Relaxed crystal structures

BaBeB4O8 (P63mc), relaxed in r2SCAN:
{"group": "P6_3mc", "cell": {"a": 5.025, "c": 12.193}, "sites": [["Ba", "2b", "1/3", "2/3", 0.281], ["Be", "2b", "1/3", "2/3", 0.9537], ["B", "2b", "1/3", "2/3", 0.7126], ["B", "6c", 0.8297, 0.1703, 0.054], ["O", "2a", 0, 0, 0.015], ["O", "6c", 0.5079, 0.4921, 0.0067], ["O", "6c", 0.8239, 0.1761, 0.169], ["O", "2b", "1/3", "2/3", 0.8281]]}

BaBeB4O8 (P21), relaxed in r2SCAN:
{"group": "P2_1", "cell": {"a": 4.554, "b": 4.325, "c": 13.179, "beta": 103.52}, "sites": [["Ba", "2a", 0.9356, 0, 0.2195], ["Be", "2a", 0.4007, 1.0558, 0.4518], ["B", "2a", 0.3963, 0.467, 0.1053], ["B", "2a", 0.1797, 0.9962, 0.0013], ["B", "2a", 0.55, 0.4395, 0.3078], ["B", "2a", 0.0451, 0.5458, 0.4502], ["O", "2a", 0.3891, 0.5661, 0.2114], ["O", "2a", 0.3313, 0.1388, 0.0952], ["O", "2a", 0.6937, 0.533, 0.0873], ["O", "2a", 0.1422, 0.6412, 0.0269], ["O", "2a", 0.4558, 0.1729, 0.3414], ["O", "2a", 0.8334, 0.5664, 0.3445], ["O", "2a", 0.3338, 0.6837, 0.45], ["O", "2a", 0.0913, 0.2087, 0.4738]]}

CaBeB4O8 (P21), relaxed in r2SCAN:
{"group": "P2_1", "cell": {"a": 4.426, "b": 4.244, "c": 12.674, "beta": 102.44}, "sites": [["Ca", "2a", 0.9695, 0.92, 0.2214], ["Be", "2a", 0.4002, 0.9876, 0.4473], ["B", "2a", 0.3947, 0.4356, 0.1083], ["B", "2a", 0.1783, 0.9615, 0.0004], ["B", "2a", 0.5384, 0.3947, 0.306], ["B", "2a", 0.0458, 0.479, 0.4466], ["O", "2a", 0.3574, 0.5413, 0.2141], ["O", "2a", 0.3348, 0.0995, 0.0988], ["O", "2a", 0.7044, 0.5119, 0.0952], ["O", "2a", 0.1485, 0.603, 0.0227], ["O", "2a", 0.4499, 0.107, 0.3332], ["O", "2a", 0.8364, 0.5176, 0.3379], ["O", "2a", 0.3456, 0.6114, 0.4467], ["O", "2a", 0.0814, 0.1368, 0.4693]]}

BaB5O7N (P21), relaxed in r2SCAN:
{"group": "P2_1", "cell": {"a": 4.481, "b": 4.285, "c": 12.366, "beta": 100.22}, "sites": [["Ba", "2a", 0.8999, 0.02, 0.2223], ["B", "2a", 0.3818, 0.4829, 0.1158], ["B", "2a", 0.1806, 1.0133, 0.0009], ["B", "2a", 0.5033, 0.4771, 0.3376], ["B", "2a", 0.0478, 0.5024, 0.4437], ["B", "2a", 0.3993, 0.0081, 0.4502], ["O", "2a", 0.3521, 0.5753, 0.2279], ["O", "2a", 0.3194, 0.1536, 0.1003], ["O", "2a", 0.6802, 0.5517, 0.0931], ["O", "2a", 0.1384, 0.659, 0.0298], ["O", "2a", 0.4607, 0.1401, 0.3519], ["O", "2a", 0.8312, 0.5435, 0.3467], ["O", "2a", 0.0829, 0.1393, 0.4638], ["N", "2a", 0.3744, 0.6348, 0.4423]]}

BaB5O7N (P21), relaxed in r2SCAN:
{"group": "P2_1", "cell": {"a": 4.486, "b": 4.28, "c": 24.444, "beta": 89.92}, "sites": [["Ba", "2a", 0.785, 0.02, 0.3356], ["Ba", "2a", 0.2173, 0.5177, 0.1124], ["B", "2a", 0.323, 0.4839, 0.2824], ["B", "2a", 0.177, 0.0129, 0.2255], ["B", "2a", 0.3326, 0.4777, 0.393], ["B", "2a", 0.8244, 0.5024, 0.4477], ["B", "2a", 0.1723, 0.0043, 0.4475], ["B", "2a", 0.3291, 0.5051, 0.4973], ["B", "2a", 0.673, 0.9843, 0.1677], ["B", "2a", 0.8188, 0.5136, 0.2242], ["B", "2a", 0.674, 0.9844, 0.0571], ["B", "2a", 0.8214, 0.5129, 0.0008], ["O", "2a", 0.2414, 0.5786, 0.3382], ["O", "2a", 0.2675, 0.1543, 0.2748], ["O", "2a", 0.6321, 0.5534, 0.2708], ["O", "2a", 0.1216, 0.6594, 0.2398], ["O", "2a", 0.28, 0.1395, 0.3987], ["O", "2a", 0.6551, 0.5473, 0.3997], ["O", "2a", 0.85, 0.133, 0.456], ["O", "2a", 0.7319, 0.6548, 0.1745], ["O", "2a", 0.3618, 0.0506, 0.1786], ["O", "2a", 0.8729, 0.1592, 0.2105], ["O", "2a", 0.7537, 0.0842, 0.1124], ["O", "2a", 0.7322, 0.6546, 0.0503], ["O", "2a", 0.3635, 0.052, 0.0461], ["O", "2a", 0.8748, 0.1588, 0.0144], ["N", "2a", 0.157, 0.632, 0.4443], ["N", "2a", 0.3416, 0.1309, 0.5]]}

BaB5O7N (P21), relaxed in r2SCANh:
{"group": "P2_1", "cell": {"a": 4.475, "b": 4.267, "c": 24.402, "beta": 89.93}, "sites": [["Ba", "2a", 0.784, 0.02, 0.3356], ["Ba", "2a", 0.2189, 0.5173, 0.1124], ["B", "2a", 0.3226, 0.4845, 0.2824], ["B", "2a", 0.1764, 0.0123, 0.2256], ["B", "2a", 0.3328, 0.4782, 0.393], ["B", "2a", 0.8246, 0.5018, 0.4478], ["B", "2a", 0.1717, 0.0049, 0.4476], ["B", "2a", 0.329, 0.5057, 0.4973], ["B", "2a", 0.6737, 0.9849, 0.1678], ["B", "2a", 0.8197, 0.5131, 0.2241], ["B", "2a", 0.6746, 0.9849, 0.057], ["B", "2a", 0.8222, 0.5123, 0.0008], ["O", "2a", 0.2419, 0.5792, 0.3382], ["O", "2a", 0.2667, 0.1548, 0.2749], ["O", "2a", 0.6318, 0.5532, 0.2707], ["O", "2a", 0.1213, 0.6598, 0.2399], ["O", "2a", 0.2796, 0.1402, 0.3988], ["O", "2a", 0.6548, 0.5474, 0.3998], ["O", "2a", 0.8503, 0.134, 0.4562], ["O", "2a", 0.7332, 0.6553, 0.1745], ["O", "2a", 0.3624, 0.0502, 0.1788], ["O", "2a", 0.8735, 0.1596, 0.2104], ["O", "2a", 0.753, 0.0849, 0.1124], ["O", "2a", 0.7335, 0.6551, 0.0503], ["O", "2a", 0.3641, 0.0516, 0.0459], ["O", "2a", 0.8753, 0.1592, 0.0146], ["N", "2a", 0.1569, 0.6325, 0.4443], ["N", "2a", 0.3416, 0.1315, 0.4999]]}

BaB5O7N (Pna21), relaxed in r2SCAN:
{"group": "Pna2_1", "cell": {"a": 4.489, "b": 24.351, "c": 4.28}, "sites": [["Ba", "4a", 0.7836, 0.1111, 0.02], ["B", "4a", 0.325, 0.0579, 0.4886], ["B", "4a", 0.1792, 0.0008, 0.0181], ["B", "4a", 0.3359, 0.1688, 0.4785], ["B", "4a", 0.8294, 0.2254, 0.5044], ["B", "4a", 0.1776, 0.2216, 0.0043], ["O", "4a", 0.2485, 0.114, 0.587], ["O", "4a", 0.2665, 0.0505, 0.16], ["O", "4a", 0.6345, 0.046, 0.555], ["O", "4a", 0.1233, 0.0152, 0.6648], ["O", "4a", 0.2775, 0.172, 0.1406], ["O", "4a", 0.6577, 0.1772, 0.5469], ["O", "4a", 0.8684, 0.2328, 0.134], ["N", "4a", 0.161, 0.2212, 0.6347]]}
